Relaxed surfaces of Cs2BaW2O8 (C2/c)

Miller indices refer to the conventional cell with roughly a = 15.8 Å, b = 6.3 Å, c = 11.0 Å, beta = 105.0°. A slab's termination, or an adsorbate's site, needn't be the most stable one. Unless it was free, the lattice is the bulk crystal's, which may come from another functional.

A (100) slab (4 Ba, 8 Cs, 32 O and 8 W atoms), relaxed in r2SCAN:
52
Lattice="6.2533 0 0 0 10.952 0 0 0 30.2814" pbc="T T F"
Cs 4.67 0.856 8.305
Cs 1.583 6.332 8.305
O 5.914 3.684 8.965
O 0.339 9.16 8.965
O 1.659 0.769 9.438
O 4.595 6.245 9.438
O 3.056 3.796 9.639
O 3.198 9.272 9.639
W 4.663 4.526 9.909
W 1.591 10.002 9.909
O 5.069 1.152 11.071
O 1.184 6.628 11.071
Ba 1.216 2.734 11.308
Ba 5.038 8.21 11.308
O 5.166 4.378 11.605
O 1.088 9.854 11.605
W 4.627 0.963 12.781
W 1.626 6.439 12.781
O 3.04 1.719 13.097
O 3.213 7.195 13.097
O 1.696 4.709 13.205
O 4.557 10.185 13.205
O 5.926 1.775 13.689
O 0.328 7.251 13.689
Cs 4.743 4.665 14.478
Cs 1.51 10.141 14.478
Cs 1.616 2.853 15.804
Cs 4.637 8.329 15.804
O 3.454 0.267 16.592
O 2.799 5.743 16.592
O 4.823 2.809 17.077
O 1.431 8.285 17.077
O 0.087 0.322 17.184
O 6.167 5.798 17.184
W 4.753 1.078 17.501
W 1.5 6.554 17.501
O 2.039 3.14 18.676
O 4.214 8.616 18.676
Ba 4.342 4.784 18.974
Ba 1.911 10.26 18.974
O 4.311 0.89 19.21
O 1.943 6.366 19.21
W 1.536 2.991 20.372
W 4.717 8.467 20.372
O 6.182 3.721 20.642
O 0.071 9.197 20.642
O 1.468 1.272 20.843
O 4.785 6.748 20.843
O 2.788 3.833 21.317
O 3.466 9.309 21.317
Cs 4.71 1.185 21.976
Cs 1.544 6.661 21.976

A (40-1) slab (6 Ba, 12 Cs, 48 O and 12 W atoms), relaxed in r2SCAN:
78
Lattice="6.2533 0 0 3.1267 21.2739 0 0 0 29.8925" pbc="T T F"
O 6.552 9.413 8.309
Cs 4.735 11.982 8.432
O 3.232 9.188 8.864
O 7.092 6.032 9.297
W 1.638 9.788 9.406
O 1.744 11.558 9.619
Ba 5.086 7.719 10.079
O 5.888 14.499 10.142
Cs 7.811 17.183 10.476
O 1.54 3.597 10.749
W 1.551 5.376 10.778
O 7.414 9.016 10.936
O 3.026 14.419 10.861
O 3.239 5.951 11.046
O 5.082 11.35 11.193
W 4.658 14.958 11.341
O 4.634 16.731 11.543
Cs 4.732 3.334 11.72
Ba 7.472 12.774 11.971
O 6.682 5.924 12.055
O 6.591 19.568 12.155
Cs 1.596 0.912 12.262
O 4.561 8.814 12.525
W 4.63 10.589 12.729
O 3.198 19.482 12.781
O 5.177 14.194 12.858
O 7.474 16.586 13.234
O 3.05 11.2 13.292
W 7.855 20.085 13.293
O 4.779 0.601 13.351
Cs 1.499 8.337 13.711
O 5.927 11.031 13.865
O 2.804 3.455 14.027
Ba 5.052 17.903 13.973
Cs 4.629 6.197 14.286
O 7.954 13.992 14.462
O 6.15 3.301 14.563
W 7.895 15.749 14.742
O 7.398 19.417 14.872
O 1.982 0.21 15.02
W 1.485 3.878 15.151
O 3.23 16.326 15.329
O 1.426 5.636 15.431
Cs 4.751 13.43 15.607
Ba 4.328 1.725 15.92
O 6.576 16.172 15.866
O 3.453 8.596 16.028
Cs 7.881 11.291 16.182
O 4.601 19.026 16.541
O 6.33 8.427 16.6
W 4.651 20.816 16.6
O 1.906 3.042 16.658
O 4.203 5.434 17.034
O 6.182 0.145 17.112
W 4.75 9.038 17.164
O 4.819 10.813 17.367
Cs 7.783 18.715 17.631
O 2.789 0.059 17.738
O 2.698 13.703 17.837
Ba 1.908 6.854 17.921
Cs 4.648 16.293 18.172
O 4.746 2.896 18.35
W 4.722 4.669 18.551
O 4.298 8.277 18.699
O 6.141 13.677 18.846
O 6.354 5.208 19.031
O 1.966 10.611 18.956
W 7.829 14.251 19.115
O 7.84 16.03 19.143
Cs 1.569 2.444 19.417
O 3.492 5.129 19.75
Ba 4.294 11.908 19.813
O 1.383 8.07 20.273
W 1.489 9.84 20.487
O 2.288 13.596 20.595
O 6.148 10.44 21.029
Cs 4.645 7.645 21.461
O 2.828 10.214 21.583

A (20-1) slab (4 Ba, 8 Cs, 32 O and 8 W atoms), relaxed in r2SCAN:
52
Lattice="6.2533 0 0 3.1267 11.7243 0 0 0 29.5412" pbc="T T F"
O 7.113 4.988 8.237
O 6.552 8.402 8.372
O 1.53 2.195 8.791
O 3.214 8.088 8.89
Cs 4.74 10.807 9.175
W 1.559 3.861 9.407
Ba 5.09 6.283 9.522
W 7.868 8.529 9.547
Cs 4.74 1.583 9.567
O 3.247 4.31 9.856
O 7.929 10.213 10.173
O 6.687 3.981 10.791
O 7.398 7.422 10.854
O 5.027 9.347 11.682
O 2.819 0.95 11.792
O 4.561 6.51 12.173
O 6.158 0.635 12.29
W 4.633 8.136 12.913
Ba 7.469 10.399 12.938
W 1.512 0.966 13.006
Cs 4.651 3.416 12.982
Cs 1.525 5.66 13.122
O 3.067 8.512 13.683
O 1.478 2.526 13.872
O 5.961 8.21 14.099
O 5.083 11.407 14.144
O 4.297 1.839 15.397
O 3.419 5.036 15.442
O 7.902 10.72 15.669
O 6.313 4.734 15.858
Cs 7.855 7.586 16.419
W 4.741 0.556 16.535
Ba 1.911 2.847 16.604
W 4.747 5.11 16.628
Cs 4.729 9.83 16.559
O 6.348 0.886 17.251
O 4.819 6.736 17.368
O 3.434 0.571 17.749
O 4.353 3.899 17.86
O 1.982 5.824 18.687
O 2.693 9.265 18.75
O 1.451 3.033 19.368
O 6.133 8.937 19.685
W 1.512 4.717 19.994
Ba 4.29 6.963 20.02
Cs 4.64 11.663 19.975
W 7.821 9.386 20.134
Cs 4.64 2.439 20.366
O 6.166 5.158 20.651
O 7.849 11.051 20.75
O 2.828 4.844 21.169
O 2.267 8.259 21.305

A (311) slab (6 Ba, 12 Cs, 48 O and 12 W atoms), relaxed in r2SCAN:
78
Lattice="12.2562 0 0 2.9615 12.2588 0 0 0 26.6129" pbc="T T F"
O 5.954 0.729 8.418
O 7.825 8.624 8.483
O 2.987 3.92 8.804
O 8.787 0.898 9.146
O 4.087 7.22 9.151
O 10.211 7.142 9.315
O 4.862 10.078 9.251
O 2.692 1.018 9.417
Cs 11.902 0.115 9.648
Cs 13.246 6.296 9.61
W 7.114 1.192 9.666
Ba 7.256 11.126 9.657
Cs 9.977 3.874 9.798
W 8.591 7.711 9.784
W 2.505 2.694 9.991
W 3.987 8.754 10.048
Ba 5.21 5.035 10.133
Cs 11.67 9.986 10.074
O 6.916 2.909 10.191
O 2.27 9.208 10.251
O 7.585 6.324 10.354
O 0.807 2.947 10.513
O 6.705 0.069 10.997
O 8.743 8.949 11.065
O 3.577 3.016 11.369
O 4.613 8.492 11.692
O 2.689 5.984 12.006
O 10.324 1.935 12.146
O 11.46 5.233 12.15
O 3.757 11.502 12.163
O 12.275 8.031 12.303
O 6.672 11.258 12.328
O 12.906 11.304 12.64
O 5.331 5.188 12.825
Cs 5.364 1.757 13.206
Cs 8.309 4.28 13.238
W 11.535 6.675 13.197
W 5.165 11.586 13.237
Ba 2.374 9.185 13.254
W 10.053 0.673 13.376
Ba 12.844 3.074 13.359
W 3.682 5.584 13.416
Cs 6.909 7.979 13.375
Cs 9.854 10.502 13.406
O 9.887 7.071 13.788
O 2.311 0.955 13.973
O 8.546 1.001 14.285
O 2.942 4.228 14.31
O 11.46 0.757 14.45
O 3.758 7.026 14.463
O 4.893 10.324 14.467
O 12.529 6.274 14.607
O 10.605 3.767 14.921
O 11.64 9.243 15.244
O 6.475 3.31 15.548
O 8.513 12.19 15.616
O 14.41 9.312 16.1
O 7.633 5.935 16.259
O 12.948 3.051 16.361
O 8.302 9.35 16.421
Cs 3.548 2.273 16.538
Ba 10.008 7.223 16.48
W 11.231 3.505 16.565
W 12.712 9.565 16.622
W 6.627 4.548 16.829
Cs 5.241 8.385 16.814
W 8.103 11.067 16.947
Ba 7.961 1.133 16.956
Cs 1.972 5.963 17.003
Cs 3.316 12.144 16.964
O 12.525 11.241 17.196
O 5.007 5.116 17.297
O 10.356 2.18 17.362
O 11.131 5.039 17.462
O 6.431 11.36 17.467
O 12.231 8.338 17.809
O 7.393 3.634 18.129
O 9.263 11.53 18.195
